Relaxed structures from a DFT study of interstitial O in a stack of monoclinic HfO2(010) between TiN(001) electrodes with 3.7 more O per nm²

They can include metastable forms and reference structures, such as a clean host or a free molecule. Learned potentials proposed many of the starting structures, and made any amorphous part.

A periodic cell (Hf56N60O121Ti60), relaxed in r2SCAN:
297
Lattice="10.59 0 0 3.6134 10.0883 0 -0.6001 1.0899 30.2853" pbc="T T T"
N 8.75 0.364 0.08
N 4.67 1.218 0.112
N 11.139 2.067 0.107
N 7.021 2.897 0.112
N 2.931 3.755 0.09
N 9.397 4.55 0.143
N 11.792 6.223 0.085
N 7.656 7.099 0.097
N 3.518 7.978 0.073
N 10.012 8.756 0.147
N 5.903 9.663 0.114
N 5.3 5.446 0.165
N 6.72 0.797 2.12
N 2.605 1.645 2.113
N 9.086 2.475 2.117
N 4.97 3.318 2.12
N 11.46 4.158 2.125
N 3.235 5.855 2.12
N 9.71 6.663 2.12
N 5.598 7.545 2.109
N 12.069 8.351 2.112
N 7.967 9.204 2.146
N 3.846 10.053 2.112
Ti 8.779 0.365 2.172
Ti 4.664 1.204 2.189
Ti 11.139 2.063 2.169
Ti 7.03 2.91 2.192
Ti 2.91 3.75 2.178
Ti 9.403 4.567 2.191
N 7.34 5.001 2.15
Ti 5.294 5.437 2.199
Ti 11.771 6.242 2.189
Ti 7.652 7.104 2.195
Ti 3.535 7.97 2.18
Ti 10.016 8.768 2.194
Ti 5.902 9.64 2.18
Ti 5.599 7.537 4.247
N 8.775 0.377 4.272
Ti 6.725 0.793 4.269
N 4.663 1.219 4.271
Ti 2.602 1.646 4.271
N 11.142 2.061 4.27
Ti 9.093 2.471 4.256
N 7.033 2.897 4.278
Ti 4.971 3.319 4.251
N 2.92 3.747 4.264
Ti 11.461 4.158 4.288
N 9.4 4.573 4.279
Ti 7.341 4.99 4.293
N 5.288 5.426 4.277
Ti 3.236 5.853 4.271
N 11.765 6.263 4.272
Ti 9.704 6.673 4.27
N 7.652 7.1 4.268
N 3.54 7.953 4.264
Ti 12.069 8.369 4.25
N 10.02 8.78 4.279
Ti 7.969 9.208 4.291
N 5.908 9.63 4.264
Ti 3.847 10.056 4.28
Ti 2.922 3.759 6.349
Ti 5.287 5.424 6.35
Ti 7.646 7.089 6.345
Ti 5.909 9.616 6.349
Ti 8.78 0.376 6.373
N 6.722 0.794 6.427
Ti 4.663 1.235 6.353
N 2.606 1.641 6.42
Ti 0.548 2.073 6.369
N 9.095 2.473 6.425
Ti 7.039 2.888 6.362
N 4.973 3.323 6.395
N 11.46 4.175 6.429
Ti 9.406 4.556 6.362
N 7.342 4.983 6.433
N 3.23 5.864 6.424
Ti 11.76 6.284 6.354
N 9.705 6.672 6.423
N 5.6 7.526 6.391
Ti 3.536 7.959 6.351
N 12.071 8.369 6.414
Ti 10.031 8.776 6.364
N 7.97 9.209 6.422
N 3.854 10.051 6.422
N 8.779 0.372 8.434
N 4.657 1.221 8.43
N 7.038 2.865 8.423
N 2.927 3.771 8.394
N 5.283 5.43 8.447
N 7.64 7.081 8.379
N 3.542 7.975 8.395
N 10.01 8.773 8.448
N 5.919 9.629 8.429
N 0.577 2.073 8.453
N 9.424 4.548 8.47
N 11.738 6.304 8.46
Ti 6.759 0.864 8.6
Ti 2.574 1.591 8.566
Ti 4.867 3.341 8.65
Ti 11.524 4.244 8.62
Ti 7.309 4.903 8.61
Ti 3.266 5.955 8.603
Ti 9.642 6.617 8.594
Ti 7.997 9.256 8.564
Ti 3.826 9.966 8.614
Ti 9.195 2.487 8.73
Ti 5.709 7.508 8.653
Ti 11.972 8.358 8.749
O 4.791 3.274 10.442
O 5.822 7.604 10.45
O 7.018 0.981 10.542
O 2.382 1.491 10.522
O 1.28 4.258 10.514
O 7.301 4.504 10.486
O 3.236 6.402 10.469
O 9.254 6.647 10.46
O 8.196 9.341 10.508
O 3.599 9.803 10.529
O 9.483 2.267 10.574
O 11.681 8.569 10.602
Hf 0.837 2.504 11.512
Hf 6.358 2.729 11.501
Hf 9.765 8.349 11.508
Hf 4.256 8.049 11.556
Hf 12.416 10.477 11.673
Hf 7.111 10.47 11.901
Hf 2.6 5.288 12.035
Hf 8.064 5.614 11.999
O 5.057 1.498 12.555
O 10.273 1.424 12.765
O 4.156 6.531 12.835
O 5.628 9.187 12.78
O 9.543 6.814 12.851
O 2.945 9.051 12.945
O 10.969 9.301 12.931
O 7.673 1.732 12.974
O 1.186 3.968 12.983
O 6.549 4.139 12.966
O 9.129 4.285 13.009
O 2.311 1.621 13.064
O 3.804 4.102 13.113
O 8.322 9.152 13.06
O 12.165 6.543 13.173
O 6.862 6.624 13.204
Hf 10.581 5.451 14.038
Hf 5.269 5.372 14.111
Hf 4.388 10.424 14.073
Hf 9.713 10.504 14.095
Hf 2.655 3.147 14.535
Hf 7.946 3.249 14.455
Hf 7.047 8.185 14.514
Hf 12.325 8.227 14.493
O 0.952 2.09 15.098
O 6.214 2.14 15.116
O 5.394 7.112 15.227
O 10.707 7.127 15.241
O 1.442 4.549 15.545
O 9.381 4.569 15.516
O 3.132 9.546 15.469
O 5.796 9.583 15.509
O 8.468 9.608 15.548
O 4.128 4.459 15.63
O 6.766 4.565 15.572
O 11.095 9.618 15.552
O 8.913 2.086 15.757
O 2.731 7.071 15.836
O 3.59 1.989 15.869
O 8.033 7.119 15.875
Hf 10.603 3.161 16.554
Hf 4.35 8.195 16.643
Hf 9.693 8.213 16.625
Hf 5.362 2.986 16.772
Hf 2.693 5.408 17.075
Hf 7.949 5.425 17.093
Hf 6.953 10.454 17.113
Hf 12.357 10.622 17.119
O 0.102 1.332 17.394
O 7.158 1.723 17.775
O 4.344 6.488 17.772
O 9.637 6.495 17.77
O 4.803 1.477 18
O 1.232 4.031 18.072
O 9.188 3.983 18.101
O 6.519 4.119 18.125
O 2.966 9.008 18.107
O 5.593 9.079 18.101
O 8.258 9.064 18.127
O 10.92 9.127 18.119
O 3.873 4.021 18.208
O 2.372 1.443 18.534
O 6.984 6.533 18.489
O 12.292 6.489 18.494
O 9.042 1.16 19.105
Hf 9.655 10.446 19.142
Hf 5.305 5.407 19.225
Hf 10.594 5.409 19.193
Hf 4.203 10.563 19.175
Hf 7.982 2.875 19.476
Hf 2.57 3.136 19.628
Hf 6.974 8.226 19.629
Hf 12.309 8.228 19.622
O 6.232 2.028 20.3
O 10.616 7.13 20.321
O 0.792 2.131 20.353
O 5.332 7.121 20.363
O 8.409 9.59 20.645
O 4.025 4.535 20.703
O 9.335 4.56 20.655
O 3.129 9.54 20.731
O 1.376 4.539 20.752
O 6.646 4.513 20.765
O 5.751 9.605 20.755
O 11.051 9.583 20.775
O 3.538 2.079 21.068
O 2.681 7.108 21.062
O 7.966 7.133 21.067
O 8.705 2.241 21.322
Hf 5.268 3.142 21.739
Hf 10.493 3.18 21.813
Hf 4.365 8.2 21.761
Hf 9.661 8.191 21.756
Hf 7.926 5.402 22.143
Hf 2.634 5.41 22.193
Hf 7.053 10.454 22.18
Hf 12.352 10.494 22.197
O 5.154 1.47 22.947
O -0.12 1.46 22.983
O 4.299 6.5 22.973
O 9.621 6.512 22.952
O 1.204 4.005 23.311
O 3.848 4.002 23.298
O 6.485 3.994 23.322
O 5.626 9.039 23.274
O 2.978 9.088 23.307
O 8.271 9.081 23.25
O 10.934 9.058 23.284
O 9.16 4.093 23.359
O 1.634 6.49 23.604
O 6.955 6.466 23.618
O 2.496 1.398 23.684
O 7.807 1.458 23.68
Hf 5.277 5.418 24.324
Hf 9.744 10.45 24.306
Hf 10.587 5.432 24.362
Hf 4.404 10.385 24.359
Hf 2.616 3.105 24.758
Hf 7.927 3.196 24.767
Hf 7.083 8.2 24.771
Hf 12.366 8.181 24.78
O 5.49 6.984 25.641
O 6.418 1.91 25.743
O 10.775 7.094 25.659
O 8.559 9.508 25.728
O 1.051 1.8 25.841
O 4.008 4.458 25.777
O 3.232 9.334 25.808
O 1.367 4.321 25.91
O 9.386 4.564 25.884
O 5.802 9.481 25.861
O 11.181 9.663 25.852
O 2.8 6.804 25.982
O 8.212 7.065 26.01
O 9.042 2.105 26.053
O 6.705 4.426 26.067
O 3.662 2.019 26.268
Hf 4.275 7.999 26.833
Hf 9.761 8.34 26.817
Hf 5.223 3.134 26.93
Hf 10.512 3.144 27.157
Hf 7.914 1.034 27.344
Hf 2.572 5.268 27.333
Hf 8.093 5.559 27.306
Hf 5.968 10.879 27.343
O 11.235 5.054 28.228
O 9.852 1.261 28.25
O 6.343 2.03 28.3
O 1.713 2.559 28.278
O 8.737 3.793 28.296
O 4.149 4.274 28.32
O 5.038 9.112 28.341
O 11.07 9.36 28.314
O 6.518 6.021 28.383
O 3.085 6.972 28.371
O 9.104 7.222 28.368
O 7.543 10.348 28.385
Ti 10.956 5.26 30.087
Ti 3.15 11.128 30.111
Ti 1.966 2.668 30.228
Ti 8.513 3.646 30.229
Ti 6.63 6.11 30.182
Ti 2.698 7 30.24
Ti 9.073 7.666 30.237
Ti 5.031 8.712 30.226
Ti 11.409 9.374 30.222
Ti 7.472 10.277 30.182
Ti 6.151 1.935 30.265
Ti 4.345 4.36 30.265

A periodic cell (Hf56N60O121Ti60), relaxed in HSE06:
297
Lattice="10.59 0 0 3.6134 10.0883 0 -0.6001 1.0899 30.2853" pbc="T T T"
Ti 6.767 0.866 0.009
Ti 4.931 3.26 0.009
N 8.745 0.372 0.116
N 4.67 1.226 0.141
N 11.139 2.07 0.136
N 7.019 2.898 0.14
N 2.938 3.755 0.121
N 11.792 6.23 0.109
N 7.654 7.105 0.123
N 3.517 7.981 0.098
N 5.898 9.667 0.143
N 9.4 4.555 0.169
N 5.297 5.454 0.187
N 10.014 8.756 0.171
N 6.72 0.803 2.121
N 2.602 1.647 2.115
N 9.087 2.483 2.118
N 4.968 3.323 2.122
N 11.462 4.163 2.12
N 3.234 5.861 2.119
N 9.709 6.664 2.119
N 5.596 7.551 2.11
N 12.067 8.353 2.112
N 7.968 9.208 2.149
N 3.84 10.057 2.112
Ti 8.78 0.367 2.201
Ti 4.661 1.205 2.214
Ti 11.136 2.069 2.197
Ti 7.033 2.92 2.216
Ti 2.907 3.758 2.204
Ti 9.409 4.577 2.219
N 7.338 5.005 2.15
Ti 5.288 5.45 2.221
Ti 11.774 6.244 2.216
Ti 7.652 7.108 2.216
Ti 3.528 7.973 2.207
Ti 10.02 8.763 2.218
Ti 5.893 9.639 2.207
Ti 5.604 7.544 4.248
Ti 12.063 8.38 4.25
N 8.772 0.382 4.27
Ti 6.716 0.799 4.265
N 4.661 1.223 4.269
Ti 2.606 1.648 4.267
N 11.14 2.063 4.268
Ti 9.086 2.471 4.252
N 7.029 2.901 4.275
Ti 4.97 3.318 4.25
N 2.919 3.75 4.262
Ti 11.459 4.154 4.28
N 9.397 4.578 4.277
Ti 7.332 4.992 4.282
N 5.286 5.43 4.274
Ti 3.241 5.851 4.265
N 11.762 6.267 4.27
Ti 9.693 6.683 4.265
N 7.649 7.106 4.265
N 3.537 7.957 4.263
N 10.015 8.786 4.277
Ti 7.965 9.218 4.284
N 5.905 9.634 4.263
Ti 3.848 10.063 4.274
Ti 8.78 0.377 6.34
Ti 4.659 1.243 6.323
Ti 0.541 2.077 6.336
Ti 7.044 2.9 6.33
Ti 2.91 3.774 6.32
Ti 9.41 4.56 6.331
Ti 5.281 5.429 6.322
Ti 11.752 6.288 6.322
Ti 7.646 7.083 6.317
Ti 3.523 7.956 6.319
Ti 10.03 8.776 6.332
Ti 5.897 9.615 6.32
N 6.72 0.801 6.417
N 2.601 1.643 6.416
N 9.095 2.477 6.418
N 4.966 3.328 6.384
N 11.457 4.18 6.423
N 7.339 4.986 6.422
N 3.224 5.87 6.417
N 9.701 6.673 6.416
N 5.596 7.531 6.384
N 12.063 8.371 6.41
N 7.966 9.213 6.412
N 3.848 10.05 6.414
N 7.636 7.082 8.348
N 8.777 0.375 8.398
N 4.652 1.222 8.397
N 0.577 2.07 8.412
N 7.036 2.873 8.383
N 2.917 3.779 8.364
N 9.421 4.551 8.437
N 5.28 5.435 8.412
N 11.732 6.302 8.433
N 3.531 7.976 8.365
N 9.997 8.782 8.407
N 5.913 9.637 8.395
Ti 2.553 1.577 8.536
Ti 8.007 9.271 8.533
Ti 6.767 0.885 8.562
Ti 4.846 3.348 8.603
Ti 11.532 4.259 8.6
Ti 7.301 4.893 8.59
Ti 3.261 5.972 8.584
Ti 9.624 6.607 8.57
Ti 5.714 7.512 8.61
Ti 3.807 9.951 8.591
Ti 9.21 2.493 8.694
Ti 11.95 8.359 8.708
O 4.79 3.289 10.383
O 7.311 4.508 10.445
O 3.219 6.386 10.444
O 9.247 6.649 10.421
O 5.792 7.627 10.399
O 7.032 1.015 10.481
O 2.359 1.486 10.502
O 9.508 2.261 10.533
O 1.268 4.24 10.492
O 8.186 9.337 10.471
O 3.582 9.781 10.494
O 11.654 8.576 10.55
Hf 0.823 2.493 11.497
Hf 6.335 2.727 11.467
Hf 4.242 8.032 11.536
Hf 9.748 8.344 11.486
Hf 12.401 10.477 11.638
Hf 7.084 10.447 11.868
Hf 2.589 5.263 12.017
Hf 8.05 5.615 11.981
O 5.045 1.463 12.462
O 10.268 1.406 12.754
O 4.142 6.496 12.8
O 9.537 6.805 12.818
O 5.603 9.172 12.772
O 7.668 1.747 12.917
O 6.541 4.171 12.904
O 2.929 9.036 12.919
O 10.946 9.328 12.873
O 1.176 3.939 12.982
O 9.107 4.299 13.02
O 8.298 9.147 13.028
O 2.297 1.592 13.088
O 3.775 4.071 13.105
O 12.146 6.512 13.157
O 6.85 6.621 13.191
Hf 10.566 5.437 14.049
Hf 5.244 5.345 14.104
Hf 4.376 10.413 14.071
Hf 9.68 10.52 14.067
Hf 7.891 3.257 14.416
Hf 2.629 3.134 14.549
Hf 7.03 8.173 14.499
Hf 12.31 8.2 14.451
O 6.095 2.263 14.887
O 0.945 2.02 15.222
O 5.358 7.112 15.196
O 10.692 7.106 15.231
O 1.406 4.525 15.531
O 9.361 4.538 15.542
O 3.106 9.553 15.464
O 5.781 9.565 15.527
O 8.435 9.582 15.497
O 11.076 9.564 15.452
O 4.063 4.452 15.596
O 6.738 4.578 15.567
O 8.8 2.093 15.776
O 2.716 7.085 15.822
O 3.633 1.953 15.873
O 8.009 7.113 15.88
Hf 10.529 3.125 16.607
Hf 4.328 8.191 16.609
Hf 9.674 8.223 16.623
Hf 5.332 2.871 16.768
Hf 2.665 5.409 17.045
O 6.509 1.211 17.127
Hf 7.949 5.41 17.071
Hf 7 10.443 17.119
Hf 12.149 10.592 17.059
O 10.314 1.439 17.684
O 4.328 6.518 17.762
O 9.626 6.492 17.762
O 1.209 4.041 18.049
O 6.528 4.003 18.145
O 10.921 9.023 18.113
O 2.944 9.078 18.117
O 5.606 9.077 18.095
O 8.269 9.109 18.106
O 9.159 4.025 18.175
O 3.846 4.103 18.176
O 2.174 1.485 18.288
O 4.55 1.666 18.354
O 6.983 6.489 18.491
O 12.285 6.486 18.489
O 8.096 1.323 18.894
Hf 4.284 10.465 19.128
Hf 9.729 10.61 19.108
Hf 5.284 5.414 19.19
Hf 10.613 5.415 19.185
Hf 2.632 3.033 19.532
Hf 7.023 8.209 19.627
Hf 12.285 8.223 19.607
Hf 7.936 3.166 19.706
O 0.836 2.059 20.319
O 5.345 7.128 20.34
O 6.217 2.121 20.398
O 10.637 7.103 20.355
O 8.439 9.591 20.644
O 1.426 4.473 20.715
O 4.065 4.536 20.695
O 9.359 4.551 20.706
O 3.12 9.586 20.682
O 5.784 9.589 20.726
O 6.687 4.561 20.806
O 11.077 9.567 20.797
O 3.506 2.091 21.101
O 2.702 7.12 21.053
O 7.992 7.138 21.075
O 8.823 2.175 21.25
Hf 4.369 8.201 21.745
Hf 10.576 3.133 21.79
Hf 5.235 3.17 21.797
Hf 9.679 8.221 21.751
Hf 2.643 5.404 22.161
Hf 7.956 5.457 22.226
Hf 7.075 10.451 22.181
Hf 12.369 10.48 22.215
O -0.102 1.453 23.001
O 5.129 1.489 22.991
O 4.318 6.504 22.952
O 9.623 6.533 22.987
O 1.218 4.006 23.308
O 3.837 4.036 23.321
O 2.993 9.084 23.291
O 5.642 9.051 23.261
O 8.292 9.094 23.27
O 10.949 9.075 23.302
O 6.486 4.033 23.357
O 9.175 4.088 23.367
O 1.647 6.481 23.598
O 2.507 1.395 23.705
O 7.801 1.488 23.659
O 6.955 6.494 23.657
Hf 5.265 5.446 24.349
Hf 9.757 10.463 24.325
Hf 10.604 5.422 24.371
Hf 4.427 10.384 24.371
Hf 2.621 3.101 24.781
Hf 7.938 3.204 24.789
Hf 7.099 8.222 24.801
Hf 12.374 8.168 24.777
O 5.496 7 25.666
O 10.79 7.095 25.662
O 8.58 9.514 25.748
O 6.434 1.916 25.766
O 4.02 4.456 25.797
O 3.242 9.322 25.794
O 1.062 1.8 25.863
O 1.373 4.318 25.928
O 9.392 4.574 25.901
O 5.808 9.486 25.88
O 11.191 9.661 25.868
O 2.811 6.804 25.998
O 8.219 7.084 26.043
O 9.044 2.118 26.083
O 6.714 4.428 26.098
O 3.668 2.031 26.298
Hf 9.777 8.336 26.833
Hf 4.272 8.008 26.855
Hf 5.231 3.144 26.961
Hf 10.513 3.148 27.195
Hf 8.095 5.566 27.334
Hf 7.913 1.038 27.364
Hf 2.574 5.274 27.358
Hf 5.977 10.887 27.368
O 9.832 1.27 28.29
O 6.355 2.041 28.329
O 1.701 2.542 28.315
O 8.754 3.817 28.331
O 4.143 4.274 28.346
O 11.256 5.049 28.266
O 11.073 9.371 28.341
O 6.537 6.014 28.43
O 3.079 6.975 28.394
O 9.118 7.231 28.393
O 5.032 9.119 28.364
O 7.534 10.367 28.435
Ti 10.972 5.269 30.128
Ti 3.131 11.127 30.147
Ti 6.618 6.113 30.223
Ti 5.036 8.731 30.247
Ti 11.395 9.364 30.244
Ti 7.486 10.281 30.222
Ti 1.95 2.656 30.262
Ti 8.528 3.668 30.26
Ti 2.711 7.017 30.264
Ti 9.069 7.657 30.257
